Relaxed surfaces of RhPt3Sb4 (P-3m1)

Miller indices refer to the conventional cell with roughly a = 4.1 Å, c = 11.1 Å. A slab's termination, or an adsorbate's site, needn't be the most stable one. Unless it was free, the lattice is the bulk crystal's, which may come from another functional.

A (10-10) slab (9 Pt, 3 Rh and 12 Sb atoms), relaxed in RPBE:
24
Lattice="4.1936 0 0 0 11.2246 0 0 0 24.0246" pbc="T T F"
Sb 0 4.091 7.311
Sb 0 9.814 7.37
Pt 2.097 2.739 8.549
Pt 2.097 5.538 8.453
Pt 2.097 8.372 8.508
Rh 2.097 11.137 8.539
Sb 0 1.296 9.54
Sb 0 6.942 9.491
Sb 2.097 9.88 10.85
Sb 2.097 4.183 10.877
Pt 0 8.436 11.948
Rh 0 0 12.012
Pt 0 5.612 12.012
Pt 0 2.789 12.077
Sb 2.097 7.042 13.148
Sb 2.097 1.344 13.175
Sb 0 4.283 14.533
Sb 0 9.929 14.485
Rh 2.097 0.088 15.486
Pt 2.097 2.853 15.517
Pt 2.097 8.486 15.476
Pt 2.097 5.687 15.571
Sb 0 1.411 16.655
Sb 0 7.133 16.713

A (10-10) slab with H added as an adsorbate (1 H, 18 Pt, 6 Rh and 24 Sb atoms), relaxed in RPBE with the first 28 atoms held:
49
Lattice="8.3871 0 0 0 11.2246 0 0 0 24.0246" pbc="T T F"
Sb 0 4.091 6.061
Sb 4.194 4.091 6.061
Sb 0 9.814 6.12
Sb 4.194 9.814 6.12
Pt 2.097 5.538 7.203
Pt 6.29 5.538 7.203
Pt 2.097 2.739 7.299
Pt 6.29 2.739 7.299
Pt 2.097 8.372 7.258
Pt 6.29 8.372 7.258
Rh 2.097 11.137 7.289
Rh 6.29 11.137 7.289
Sb 0 6.942 8.241
Sb 4.194 6.942 8.241
Sb 0 1.296 8.29
Sb 4.194 1.296 8.29
Sb 2.097 4.183 9.627
Sb 6.29 4.183 9.627
Sb 2.097 9.88 9.6
Sb 6.29 9.88 9.6
Pt 0 8.436 10.698
Pt 4.194 8.436 10.698
Rh 0 0 10.762
Rh 4.194 0 10.762
Pt 0 2.789 10.827
Pt 4.194 2.789 10.827
Pt 0 5.612 10.762
Pt 4.194 5.612 10.762
Sb 2.097 1.327 11.94
Sb 6.29 1.332 11.929
Sb 6.29 7.042 11.895
Sb 2.097 7.058 11.923
Sb 4.206 9.909 13.21
Sb 8.374 9.909 13.209
Sb 0.019 4.24 13.276
Sb 4.175 4.24 13.276
Rh 6.29 0.056 14.237
Pt 6.291 8.452 14.237
Rh 2.096 0.031 14.327
Pt 2.097 2.8 14.284
Pt 6.291 2.827 14.263
Pt 6.291 5.637 14.285
Pt 2.097 5.671 14.322
Pt 2.096 8.464 14.365
Sb 4.214 1.383 15.434
Sb 8.367 1.383 15.434
H 2.095 9.823 15.446
Sb 4.238 7.054 15.487
Sb 8.343 7.054 15.488

A (10-10) slab with H added as an adsorbate (1 H, 18 Pt, 6 Rh and 24 Sb atoms), relaxed in RPBE with the first 28 atoms held:
49
Lattice="8.3871 0 0 0 11.2246 0 0 0 24.0246" pbc="T T F"
Sb 0 4.091 6.061
Sb 4.194 4.091 6.061
Sb 0 9.814 6.12
Sb 4.194 9.814 6.12
Pt 2.097 5.538 7.203
Pt 6.29 5.538 7.203
Pt 2.097 2.739 7.299
Pt 6.29 2.739 7.299
Pt 2.097 8.372 7.258
Pt 6.29 8.372 7.258
Rh 2.097 11.137 7.289
Rh 6.29 11.137 7.289
Sb 0 6.942 8.241
Sb 4.194 6.942 8.241
Sb 0 1.296 8.29
Sb 4.194 1.296 8.29
Sb 2.097 4.183 9.627
Sb 6.29 4.183 9.627
Sb 2.097 9.88 9.6
Sb 6.29 9.88 9.6
Pt 0 8.436 10.698
Pt 4.194 8.436 10.698
Rh 0 0 10.762
Rh 4.194 0 10.762
Pt 0 2.789 10.827
Pt 4.194 2.789 10.827
Pt 0 5.612 10.762
Pt 4.194 5.612 10.762
Sb 6.29 1.346 11.925
Sb 2.097 1.363 11.945
Sb 2.097 7.023 11.917
Sb 6.29 7.035 11.898
Sb 0.018 9.919 13.225
Sb 4.176 9.918 13.224
Sb 4.201 4.272 13.267
Sb 8.379 4.273 13.267
Rh 2.097 0.094 14.244
Rh 6.29 0.065 14.219
Pt 2.097 8.455 14.239
Pt 6.291 8.488 14.209
Pt 6.29 2.84 14.267
Pt 6.29 5.685 14.322
Pt 2.096 2.853 14.409
Pt 2.096 5.676 14.477
Sb 4.225 1.364 15.435
Sb 8.355 1.363 15.435
H 2.095 4.267 15.529
Sb 4.229 7.161 15.499
Sb 8.352 7.162 15.499

A (10-10) slab with H added as an adsorbate (1 H, 18 Pt, 6 Rh and 24 Sb atoms), relaxed in RPBE with the first 28 atoms held:
49
Lattice="8.3871 0 0 0 11.2246 0 0 0 24.0246" pbc="T T F"
Sb 0 4.091 6.061
Sb 4.194 4.091 6.061
Sb 0 9.814 6.12
Sb 4.194 9.814 6.12
Pt 2.097 5.538 7.203
Pt 6.29 5.538 7.203
Pt 2.097 2.739 7.299
Pt 6.29 2.739 7.299
Pt 2.097 8.372 7.258
Pt 6.29 8.372 7.258
Rh 2.097 11.137 7.289
Rh 6.29 11.137 7.289
Sb 0 6.942 8.241
Sb 4.194 6.942 8.241
Sb 0 1.296 8.29
Sb 4.194 1.296 8.29
Sb 2.097 4.183 9.627
Sb 6.29 4.183 9.627
Sb 2.097 9.88 9.6
Sb 6.29 9.88 9.6
Pt 0 8.436 10.698
Pt 4.194 8.436 10.698
Rh 0 0 10.762
Rh 4.194 0 10.762
Pt 0 2.789 10.827
Pt 4.194 2.789 10.827
Pt 0 5.612 10.762
Pt 4.194 5.612 10.762
Sb 2.105 1.335 11.923
Sb 6.282 1.335 11.923
Sb 2.098 7.038 11.902
Sb 6.289 7.038 11.902
Sb 0 9.85 13.195
Sb 4.194 9.922 13.223
Sb 0 4.314 13.265
Sb 4.194 4.277 13.278
Rh 2.117 0.062 14.243
Rh 6.27 0.062 14.243
Pt 2.104 8.478 14.241
Pt 6.283 8.478 14.241
Pt 2.118 2.859 14.279
Pt 6.269 2.859 14.279
Pt 2.099 5.678 14.332
Pt 6.288 5.678 14.332
Sb 0 1.409 15.269
Sb 4.194 1.402 15.398
Sb 0 7.131 15.466
Sb 4.194 7.132 15.482
H 0 1.584 16.994

A (10-10) slab with S added as an adsorbate (18 Pt, 6 Rh, 1 S and 24 Sb atoms), relaxed in RPBE with the first 28 atoms held:
49
Lattice="8.3871 0 0 0 11.2246 0 0 0 24.0246" pbc="T T F"
Sb 0 4.091 6.061
Sb 4.194 4.091 6.061
Sb 0 9.814 6.12
Sb 4.194 9.814 6.12
Pt 2.097 5.538 7.203
Pt 6.29 5.538 7.203
Pt 2.097 2.739 7.299
Pt 6.29 2.739 7.299
Pt 2.097 8.372 7.258
Pt 6.29 8.372 7.258
Rh 2.097 11.137 7.289
Rh 6.29 11.137 7.289
Sb 0 6.942 8.241
Sb 4.194 6.942 8.241
Sb 0 1.296 8.29
Sb 4.194 1.296 8.29
Sb 2.097 4.183 9.627
Sb 6.29 4.183 9.627
Sb 2.097 9.88 9.6
Sb 6.29 9.88 9.6
Pt 0 8.436 10.698
Pt 4.194 8.436 10.698
Rh 0 0 10.762
Rh 4.194 0 10.762
Pt 0 2.789 10.827
Pt 4.194 2.789 10.827
Pt 0 5.612 10.762
Pt 4.194 5.612 10.762
Sb 6.29 1.319 11.925
Sb 2.097 7.067 11.92
Sb 6.29 7.069 11.887
Sb 2.096 1.296 11.966
Sb 4.208 9.924 13.207
Sb 8.371 9.923 13.205
Sb 0.036 4.232 13.266
Sb 4.156 4.231 13.266
Pt 6.29 2.833 14.228
Pt 6.29 5.637 14.233
Rh 6.291 0.071 14.26
Pt 2.094 2.801 14.313
Pt 2.095 8.406 14.285
Pt 6.288 8.45 14.254
Rh 2.099 0.038 14.408
Pt 2.096 5.632 14.35
Sb 4.24 1.422 15.468
Sb 8.339 1.417 15.472
Sb 4.258 7.026 15.49
Sb 8.32 7.032 15.491
S 2.093 9.794 16.22

A (10-10) slab with S added as an adsorbate (18 Pt, 6 Rh, 1 S and 24 Sb atoms), relaxed in RPBE with the first 28 atoms held:
49
Lattice="8.3871 0 0 0 11.2246 0 0 0 24.0246" pbc="T T F"
Sb 0 4.091 6.061
Sb 4.194 4.091 6.061
Sb 0 9.814 6.12
Sb 4.194 9.814 6.12
Pt 2.097 5.538 7.203
Pt 6.29 5.538 7.203
Pt 2.097 2.739 7.299
Pt 6.29 2.739 7.299
Pt 2.097 8.372 7.258
Pt 6.29 8.372 7.258
Rh 2.097 11.137 7.289
Rh 6.29 11.137 7.289
Sb 0 6.942 8.241
Sb 4.194 6.942 8.241
Sb 0 1.296 8.29
Sb 4.194 1.296 8.29
Sb 2.097 4.183 9.627
Sb 6.29 4.183 9.627
Sb 2.097 9.88 9.6
Sb 6.29 9.88 9.6
Pt 0 8.436 10.698
Pt 4.194 8.436 10.698
Rh 0 0 10.762
Rh 4.194 0 10.762
Pt 0 2.789 10.827
Pt 4.194 2.789 10.827
Pt 0 5.612 10.762
Pt 4.194 5.612 10.762
Sb 2.106 7.063 11.88
Sb 6.281 7.063 11.88
Sb 2.092 1.32 12.007
Sb 6.295 1.319 12.007
Sb -0.001 9.847 13.116
Sb 0 4.306 13.215
Sb 4.193 4.281 13.255
Sb 4.193 10.101 13.3
Pt 2.128 8.511 14.205
Pt 6.258 8.511 14.205
Pt 2.1 5.711 14.272
Pt 6.286 5.711 14.272
Rh 1.998 0.078 14.409
Rh 6.386 0.078 14.41
Pt 2.131 2.879 14.366
Pt 6.256 2.879 14.366
Sb 4.193 1.381 15.428
Sb -0.001 7.12 15.39
Sb 4.193 7.133 15.45
Sb 0 2.399 15.925
S 8.386 11.183 15.87

A (10-10) slab with S added as an adsorbate (18 Pt, 6 Rh, 1 S and 24 Sb atoms), relaxed in RPBE with the first 28 atoms held:
49
Lattice="8.3871 0 0 0 11.2246 0 0 0 24.0246" pbc="T T F"
Sb 0 4.091 6.061
Sb 4.194 4.091 6.061
Sb 0 9.814 6.12
Sb 4.194 9.814 6.12
Pt 2.097 5.538 7.203
Pt 6.29 5.538 7.203
Pt 2.097 2.739 7.299
Pt 6.29 2.739 7.299
Pt 2.097 8.372 7.258
Pt 6.29 8.372 7.258
Rh 2.097 11.137 7.289
Rh 6.29 11.137 7.289
Sb 0 6.942 8.241
Sb 4.194 6.942 8.241
Sb 0 1.296 8.29
Sb 4.194 1.296 8.29
Sb 2.097 4.183 9.627
Sb 6.29 4.183 9.627
Sb 2.097 9.88 9.6
Sb 6.29 9.88 9.6
Pt 0 8.436 10.698
Pt 4.194 8.436 10.698
Rh 0 0 10.762
Rh 4.194 0 10.762
Pt 0 2.789 10.827
Pt 4.194 2.789 10.827
Pt 0 5.612 10.762
Pt 4.194 5.612 10.762
Sb 2.103 1.359 11.914
Sb 6.284 1.361 11.915
Sb 2.088 7.023 11.986
Sb 6.299 7.023 11.987
Sb 0 4.196 13.184
Sb 0 9.948 13.155
Sb 4.194 9.927 13.208
Sb 4.193 4.423 13.328
Rh 2.092 0.085 14.206
Rh 6.294 0.087 14.207
Pt 2.13 2.857 14.244
Pt 6.26 2.859 14.247
Pt 2.123 8.492 14.326
Pt 6.267 8.493 14.328
Pt 2.043 5.657 14.491
Pt 6.338 5.657 14.491
Sb 0 1.392 15.352
Sb 4.193 1.392 15.391
Sb 4.194 7.114 15.521
Sb 0.003 8.203 15.946
S 8.385 5.737 15.965

A (10-10) slab with S added as an adsorbate (18 Pt, 6 Rh, 1 S and 24 Sb atoms), relaxed in RPBE with the first 28 atoms held:
49
Lattice="8.3871 0 0 0 11.2246 0 0 0 24.0246" pbc="T T F"
Sb 0 4.091 6.061
Sb 4.194 4.091 6.061
Sb 0 9.814 6.12
Sb 4.194 9.814 6.12
Pt 2.097 5.538 7.203
Pt 6.29 5.538 7.203
Pt 2.097 2.739 7.299
Pt 6.29 2.739 7.299
Pt 2.097 8.372 7.258
Pt 6.29 8.372 7.258
Rh 2.097 11.137 7.289
Rh 6.29 11.137 7.289
Sb 0 6.942 8.241
Sb 4.194 6.942 8.241
Sb 0 1.296 8.29
Sb 4.194 1.296 8.29
Sb 2.097 4.183 9.627
Sb 6.29 4.183 9.627
Sb 2.097 9.88 9.6
Sb 6.29 9.88 9.6
Pt 0 8.436 10.698
Pt 4.194 8.436 10.698
Rh 0 0 10.762
Rh 4.194 0 10.762
Pt 0 2.789 10.827
Pt 4.194 2.789 10.827
Pt 0 5.612 10.762
Pt 4.194 5.612 10.762
Sb 2.101 1.334 11.924
Sb 6.287 1.334 11.924
Sb 2.098 7.039 11.894
Sb 6.289 7.039 11.894
Sb 0 9.862 13.197
Sb 4.194 9.941 13.23
Sb 0 4.308 13.266
Sb 4.194 4.298 13.273
Rh 2.097 0.077 14.243
Rh 6.29 0.077 14.243
Pt 2.111 8.48 14.223
Pt 6.277 8.48 14.223
Pt 2.124 2.857 14.252
Pt 6.263 2.857 14.252
Pt 2.098 5.689 14.316
Pt 6.289 5.689 14.316
Sb 0 1.416 15.368
Sb 4.194 1.415 15.391
Sb 0 7.139 15.452
Sb 4.194 7.138 15.473
S 0 1.574 17.642

A (10-10) slab (18 Pt, 6 Rh and 24 Sb atoms), relaxed in RPBE with the first 28 atoms held:
48
Lattice="8.3871 0 0 0 11.2246 0 0 0 24.0246" pbc="T T F"
Sb 0 4.091 6.061
Sb 4.194 4.091 6.061
Sb 0 9.814 6.12
Sb 4.194 9.814 6.12
Pt 2.097 5.538 7.203
Pt 6.29 5.538 7.203
Pt 2.097 2.739 7.299
Pt 6.29 2.739 7.299
Pt 2.097 8.372 7.258
Pt 6.29 8.372 7.258
Rh 2.097 11.137 7.289
Rh 6.29 11.137 7.289
Sb 0 6.942 8.241
Sb 4.194 6.942 8.241
Sb 0 1.296 8.29
Sb 4.194 1.296 8.29
Sb 2.097 4.183 9.627
Sb 6.29 4.183 9.627
Sb 2.097 9.88 9.6
Sb 6.29 9.88 9.6
Pt 0 8.436 10.698
Pt 4.194 8.436 10.698
Rh 0 0 10.762
Rh 4.194 0 10.762
Pt 0 2.789 10.827
Pt 4.194 2.789 10.827
Pt 0 5.612 10.762
Pt 4.194 5.612 10.762
Sb 2.097 1.34 11.927
Sb 6.29 1.339 11.927
Sb 2.097 7.042 11.894
Sb 6.29 7.041 11.894
Sb -0.001 9.926 13.236
Sb 4.193 9.926 13.236
Sb 0 4.272 13.284
Sb 4.193 4.272 13.284
Rh 2.094 0.076 14.236
Rh 6.29 0.076 14.236
Pt 2.097 8.476 14.223
Pt 6.29 8.476 14.223
Pt 2.096 2.846 14.264
Pt 6.291 2.846 14.264
Pt 2.096 5.682 14.312
Pt 6.29 5.682 14.312
Sb 0 1.405 15.406
Sb 4.193 1.404 15.404
Sb -0.001 7.13 15.459
Sb 4.193 7.13 15.459

A (10-13) slab (24 Pt, 8 Rh and 32 Sb atoms), relaxed in RPBE:
64
Lattice="4.1936 0 0 0 31.2855 0 0 0 24.7639" pbc="T T F"
Sb 2.097 9.019 7.612
Sb 0 24.61 7.678
Sb 2.097 12.556 7.821
Pt 0 10.726 7.995
Pt 2.097 26.305 8.04
Sb 0 28.27 8.072
Sb 2.097 0.379 8.314
Pt 0 22.014 8.681
Pt 2.097 6.465 8.789
Sb 0 15.815 8.979
Sb 0 19.381 9.042
Sb 2.097 3.85 9.099
Pt 2.097 17.498 9.219
Pt 0 2.1 9.256
Rh 0 13.17 9.571
Rh 0 30.623 9.62
Rh 2.097 28.567 9.839
Sb 2.097 22.324 10.301
Sb 0 6.837 10.372
Pt 2.097 8.801 10.368
Pt 0 24.226 10.423
Sb 0 10.631 10.613
Sb 2.097 26.021 10.666
Pt 2.097 19.682 11.007
Pt 0 4.146 11.164
Sb 2.097 13.31 11.381
Sb 0 28.69 11.603
Pt 0 15.159 11.668
Pt 2.097 30.571 11.709
Sb 0 1.2 11.779
Sb 2.097 16.983 11.902
Rh 2.097 10.74 12.338
Rh 0 26.07 12.426
Sb 0 19.827 12.862
Sb 2.097 4.325 12.985
Pt 0 6.239 13.055
Pt 2.097 21.652 13.096
Sb 2.097 8.12 13.161
Sb 0 23.5 13.383
Pt 2.097 1.379 13.6
Pt 0 17.128 13.757
Sb 0 10.789 14.098
Sb 2.097 26.18 14.151
Pt 2.097 12.585 14.341
Pt 0 28.009 14.396
Sb 2.097 29.974 14.392
Sb 0 14.487 14.463
Rh 0 8.243 14.925
Rh 2.097 6.187 15.144
Rh 2.097 23.64 15.192
Pt 2.097 3.425 15.508
Pt 0 19.313 15.545
Sb 0 1.675 15.665
Sb 2.097 17.43 15.722
Sb 2.097 20.995 15.785
Pt 0 30.346 15.975
Pt 2.097 14.796 16.083
Sb 0 5.146 16.45
Sb 2.097 8.54 16.692
Pt 0 10.506 16.724
Pt 2.097 26.085 16.769
Sb 0 24.255 16.943
Sb 2.097 12.2 17.085
Sb 0 27.791 17.152

A (10-13) slab with H added as an adsorbate (1 H, 48 Pt, 16 Rh and 64 Sb atoms), relaxed in RPBE with the first 66 atoms held:
129
Lattice="8.3871 0 0 0 31.2855 0 0 0 24.7639" pbc="T T F"
Sb 2.097 9.019 6.362
Sb 6.29 9.019 6.362
Sb 0 24.61 6.428
Sb 4.194 24.61 6.428
Sb 2.097 12.556 6.571
Sb 6.29 12.556 6.571
Pt 0 10.726 6.745
Pt 4.194 10.726 6.745
Pt 2.097 26.305 6.79
Pt 6.29 26.305 6.79
Sb 0 28.27 6.822
Sb 4.194 28.27 6.822
Sb 2.097 0.379 7.064
Sb 6.29 0.379 7.064
Pt 0 22.014 7.431
Pt 4.194 22.014 7.431
Pt 2.097 6.465 7.539
Pt 6.29 6.465 7.539
Sb 0 15.815 7.729
Sb 4.194 15.815 7.729
Sb 2.097 3.85 7.849
Sb 6.29 3.85 7.849
Sb 0 19.381 7.792
Sb 4.194 19.381 7.792
Pt 0 2.1 8.006
Pt 4.194 2.1 8.006
Pt 2.097 17.498 7.969
Pt 6.29 17.498 7.969
Rh 0 13.17 8.321
Rh 4.194 13.17 8.321
Rh 0 30.623 8.37
Rh 4.194 30.623 8.37
Rh 2.097 28.567 8.589
Rh 6.29 28.567 8.589
Sb 0 6.837 9.122
Sb 4.194 6.837 9.122
Pt 2.097 8.801 9.118
Pt 6.29 8.801 9.118
Sb 2.097 22.324 9.051
Sb 6.29 22.324 9.051
Pt 0 24.226 9.173
Pt 4.194 24.226 9.173
Sb 0 10.631 9.363
Sb 4.194 10.631 9.363
Sb 2.097 26.021 9.416
Sb 6.29 26.021 9.416
Pt 2.097 19.682 9.757
Pt 6.29 19.682 9.757
Pt 0 4.146 9.914
Pt 4.194 4.146 9.914
Sb 2.097 13.31 10.131
Sb 6.29 13.31 10.131
Pt 0 15.159 10.418
Pt 4.194 15.159 10.418
Sb 0 28.69 10.353
Sb 4.194 28.69 10.353
Sb 0 1.2 10.529
Sb 4.194 1.2 10.529
Pt 2.097 30.571 10.459
Pt 6.29 30.571 10.459
Sb 2.097 16.983 10.652
Sb 6.29 16.983 10.652
Rh 2.097 10.74 11.088
Rh 6.29 10.74 11.088
Rh 0 26.07 11.176
Rh 4.194 26.07 11.176
Sb -0.001 19.817 11.635
Sb 4.194 19.817 11.635
Sb 2.097 4.317 11.727
Sb 6.29 4.324 11.73
Pt 0 6.243 11.8
Pt 4.194 6.243 11.8
Sb 2.097 8.119 11.915
Sb 6.29 8.117 11.907
Pt 2.097 21.63 11.854
Pt 6.29 21.622 11.869
Sb 0 23.489 12.125
Sb 4.193 23.489 12.125
Pt 2.097 1.369 12.355
Pt 6.29 1.369 12.355
Pt 0.005 17.11 12.53
Pt 4.188 17.11 12.53
Sb 0.005 10.805 12.848
Sb 4.189 10.805 12.848
Sb 2.097 26.174 12.902
Sb 6.29 26.183 12.906
Pt 6.29 12.613 13.05
Pt 2.097 12.661 13.061
Pt 0.002 28.009 13.138
Pt 4.192 28.009 13.138
Sb 2.097 29.965 13.146
Sb 6.29 29.967 13.146
Sb 0.008 14.481 13.226
Sb 4.186 14.481 13.226
Rh 0.002 8.248 13.66
Rh 4.192 8.248 13.66
Rh 2.097 6.171 13.892
Rh 6.29 6.176 13.891
Rh 2.097 23.623 13.939
Rh 6.29 23.634 13.934
Pt 2.097 3.421 14.259
Pt 6.29 3.422 14.256
Pt 4.207 19.289 14.319
Pt 8.374 19.289 14.319
Sb 0.001 1.66 14.392
Sb 4.193 1.66 14.392
Sb 2.097 17.347 14.384
Sb 6.29 17.417 14.498
Sb 2.097 20.972 14.542
Sb 6.29 20.988 14.563
Pt 0 30.333 14.736
Pt 4.194 30.333 14.736
Pt 6.29 14.784 14.841
Pt 2.097 14.688 15.063
Sb 4.195 5.122 15.209
Sb 8.386 5.122 15.209
Sb 2.097 8.491 15.435
Sb 6.29 8.508 15.455
Pt 4.222 10.469 15.477
Pt 8.359 10.469 15.477
Pt 2.097 26.061 15.524
Pt 6.29 26.057 15.527
Sb 0.004 24.213 15.677
Sb 4.19 24.213 15.677
Sb 2.097 12.092 15.784
Sb 6.29 12.181 15.809
Sb 4.195 27.766 15.891
Sb 8.386 27.766 15.891
H 2.097 15.327 16.52

A (10-13) slab with H added as an adsorbate (1 H, 48 Pt, 16 Rh and 64 Sb atoms), relaxed in RPBE with the first 66 atoms held:
129
Lattice="8.3871 0 0 0 31.2855 0 0 0 24.7639" pbc="T T F"
Sb 2.097 9.019 6.362
Sb 6.29 9.019 6.362
Sb 0 24.61 6.428
Sb 4.194 24.61 6.428
Sb 2.097 12.556 6.571
Sb 6.29 12.556 6.571
Pt 0 10.726 6.745
Pt 4.194 10.726 6.745
Pt 2.097 26.305 6.79
Pt 6.29 26.305 6.79
Sb 0 28.27 6.822
Sb 4.194 28.27 6.822
Sb 2.097 0.379 7.064
Sb 6.29 0.379 7.064
Pt 0 22.014 7.431
Pt 4.194 22.014 7.431
Pt 2.097 6.465 7.539
Pt 6.29 6.465 7.539
Sb 0 15.815 7.729
Sb 4.194 15.815 7.729
Sb 2.097 3.85 7.849
Sb 6.29 3.85 7.849
Sb 0 19.381 7.792
Sb 4.194 19.381 7.792
Pt 0 2.1 8.006
Pt 4.194 2.1 8.006
Pt 2.097 17.498 7.969
Pt 6.29 17.498 7.969
Rh 0 13.17 8.321
Rh 4.194 13.17 8.321
Rh 0 30.623 8.37
Rh 4.194 30.623 8.37
Rh 2.097 28.567 8.589
Rh 6.29 28.567 8.589
Sb 0 6.837 9.122
Sb 4.194 6.837 9.122
Pt 2.097 8.801 9.118
Pt 6.29 8.801 9.118
Sb 2.097 22.324 9.051
Sb 6.29 22.324 9.051
Pt 0 24.226 9.173
Pt 4.194 24.226 9.173
Sb 0 10.631 9.363
Sb 4.194 10.631 9.363
Sb 2.097 26.021 9.416
Sb 6.29 26.021 9.416
Pt 2.097 19.682 9.757
Pt 6.29 19.682 9.757
Pt 0 4.146 9.914
Pt 4.194 4.146 9.914
Sb 2.097 13.31 10.131
Sb 6.29 13.31 10.131
Pt 0 15.159 10.418
Pt 4.194 15.159 10.418
Sb 0 28.69 10.353
Sb 4.194 28.69 10.353
Sb 0 1.2 10.529
Sb 4.194 1.2 10.529
Pt 2.097 30.571 10.459
Pt 6.29 30.571 10.459
Sb 2.097 16.983 10.652
Sb 6.29 16.983 10.652
Rh 2.097 10.74 11.088
Rh 6.29 10.74 11.088
Rh 0 26.07 11.176
Rh 4.194 26.07 11.176
Sb 0 19.804 11.63
Sb 4.194 19.778 11.641
Sb 2.098 4.322 11.729
Sb 6.289 4.322 11.729
Pt 0 6.238 11.802
Pt 4.194 6.249 11.797
Sb 2.095 8.123 11.911
Sb 6.292 8.123 11.911
Pt 2.103 21.614 11.857
Pt 6.285 21.614 11.857
Sb 0 23.474 12.114
Sb 4.194 23.485 12.118
Pt 2.097 1.364 12.358
Pt 6.29 1.364 12.358
Pt 0 17.064 12.56
Pt 4.194 17.053 12.557
Sb 0 10.813 12.859
Sb 4.194 10.793 12.853
Sb 2.096 26.169 12.903
Sb 6.291 26.169 12.903
Sb 0 14.339 13.002
Pt 2.171 12.617 13.102
Pt 6.217 12.617 13.102
Pt 0 28.003 13.141
Pt 4.194 28.003 13.141
Sb 2.097 29.961 13.145
Sb 6.29 29.961 13.145
Rh 0 8.246 13.652
Rh 4.194 8.241 13.669
Sb 4.194 14.571 13.691
Rh 2.098 6.177 13.892
Rh 6.289 6.177 13.892
Rh 2.101 23.619 13.925
Rh 6.286 23.619 13.925
Pt 2.097 3.42 14.254
Pt 6.29 3.42 14.254
Pt 0 19.286 14.296
Pt 4.194 19.259 14.321
Sb 0 1.655 14.391
Sb 4.194 1.654 14.388
Sb 2.063 17.37 14.477
Sb 6.324 17.37 14.477
Sb 2.109 20.963 14.542
Sb 6.278 20.963 14.542
Pt 0 30.326 14.734
Pt 4.194 30.326 14.735
Pt 1.7 14.734 15.011
Pt 6.687 14.734 15.011
Sb 0 5.119 15.201
Sb 4.194 5.114 15.207
Sb 2.11 8.499 15.44
Sb 6.277 8.499 15.44
Pt 0 10.421 15.484
Pt 4.194 10.49 15.483
Pt 2.095 26.047 15.525
Pt 6.292 26.047 15.525
H 0 14.925 15.693
Sb 0 24.193 15.665
Sb 4.194 24.198 15.671
Sb 2.051 12.13 15.851
Sb 6.337 12.13 15.851
Sb 0 27.755 15.889
Sb 4.194 27.753 15.89

A (10-13) slab with S added as an adsorbate (48 Pt, 16 Rh, 1 S and 64 Sb atoms), relaxed in RPBE with the first 66 atoms held:
129
Lattice="8.3871 0 0 0 31.2855 0 0 0 24.7639" pbc="T T F"
Sb 2.097 9.019 6.362
Sb 6.29 9.019 6.362
Sb 0 24.61 6.428
Sb 4.194 24.61 6.428
Sb 2.097 12.556 6.571
Sb 6.29 12.556 6.571
Pt 0 10.726 6.745
Pt 4.194 10.726 6.745
Pt 2.097 26.305 6.79
Pt 6.29 26.305 6.79
Sb 0 28.27 6.822
Sb 4.194 28.27 6.822
Sb 2.097 0.379 7.064
Sb 6.29 0.379 7.064
Pt 0 22.014 7.431
Pt 4.194 22.014 7.431
Pt 2.097 6.465 7.539
Pt 6.29 6.465 7.539
Sb 0 15.815 7.729
Sb 4.194 15.815 7.729
Sb 2.097 3.85 7.849
Sb 6.29 3.85 7.849
Sb 0 19.381 7.792
Sb 4.194 19.381 7.792
Pt 0 2.1 8.006
Pt 4.194 2.1 8.006
Pt 2.097 17.498 7.969
Pt 6.29 17.498 7.969
Rh 0 13.17 8.321
Rh 4.194 13.17 8.321
Rh 0 30.623 8.37
Rh 4.194 30.623 8.37
Rh 2.097 28.567 8.589
Rh 6.29 28.567 8.589
Sb 0 6.837 9.122
Sb 4.194 6.837 9.122
Pt 2.097 8.801 9.118
Pt 6.29 8.801 9.118
Sb 2.097 22.324 9.051
Sb 6.29 22.324 9.051
Pt 0 24.226 9.173
Pt 4.194 24.226 9.173
Sb 0 10.631 9.363
Sb 4.194 10.631 9.363
Sb 2.097 26.021 9.416
Sb 6.29 26.021 9.416
Pt 2.097 19.682 9.757
Pt 6.29 19.682 9.757
Pt 0 4.146 9.914
Pt 4.194 4.146 9.914
Sb 2.097 13.31 10.131
Sb 6.29 13.31 10.131
Pt 0 15.159 10.418
Pt 4.194 15.159 10.418
Sb 0 28.69 10.353
Sb 4.194 28.69 10.353
Sb 0 1.2 10.529
Sb 4.194 1.2 10.529
Pt 2.097 30.571 10.459
Pt 6.29 30.571 10.459
Sb 2.097 16.983 10.652
Sb 6.29 16.983 10.652
Rh 2.097 10.74 11.088
Rh 6.29 10.74 11.088
Rh 0 26.07 11.176
Rh 4.194 26.07 11.176
Sb 0 19.8 11.634
Sb 4.194 19.799 11.629
Sb 2.098 4.31 11.723
Sb 6.289 4.31 11.723
Pt 0 6.235 11.795
Pt 4.194 6.244 11.797
Sb 2.096 8.116 11.906
Sb 6.291 8.116 11.906
Pt 2.095 21.615 11.867
Pt 6.292 21.615 11.867
Sb 0 23.478 12.114
Sb 4.194 23.483 12.115
Pt 2.096 1.364 12.354
Pt 6.291 1.364 12.354
Pt 0 17.064 12.543
Pt 4.194 17.097 12.521
Sb 4.194 10.794 12.849
Sb 0 10.818 12.853
Sb 2.097 26.177 12.907
Sb 6.29 26.177 12.907
Pt 2.174 12.64 13.081
Pt 6.214 12.64 13.081
Sb 0 14.387 13.086
Pt 0 28.007 13.137
Pt 4.194 28.006 13.135
Sb 2.097 29.963 13.146
Sb 6.29 29.963 13.146
Rh 0 8.24 13.64
Sb 4.194 14.582 13.583
Rh 4.194 8.236 13.661
Rh 2.091 6.164 13.887
Rh 6.296 6.164 13.887
Rh 2.098 23.628 13.925
Rh 6.289 23.628 13.925
Pt 2.098 3.413 14.255
Pt 6.29 3.413 14.255
Pt 0 19.28 14.299
Pt 4.194 19.294 14.301
Sb 4.194 1.65 14.389
Sb 0 1.65 14.392
Sb 2.081 17.362 14.418
Sb 6.306 17.362 14.418
Sb 2.096 20.977 14.553
Sb 6.291 20.977 14.553
Pt 0 30.322 14.739
Pt 4.194 30.324 14.737
Pt 1.827 14.681 15.08
Pt 6.56 14.681 15.08
Sb 0 5.098 15.209
Sb 4.194 5.11 15.201
Sb 2.095 8.45 15.446
Sb 6.293 8.45 15.446
Pt 0 10.402 15.482
Pt 4.194 10.419 15.482
Pt 2.095 26.044 15.529
Pt 6.292 26.044 15.529
Sb 0 24.187 15.665
Sb 4.194 24.192 15.668
Sb 2.078 12.057 15.813
Sb 6.309 12.057 15.813
Sb 4.194 27.749 15.884
Sb 0 27.75 15.887
S 0 15.157 16.487
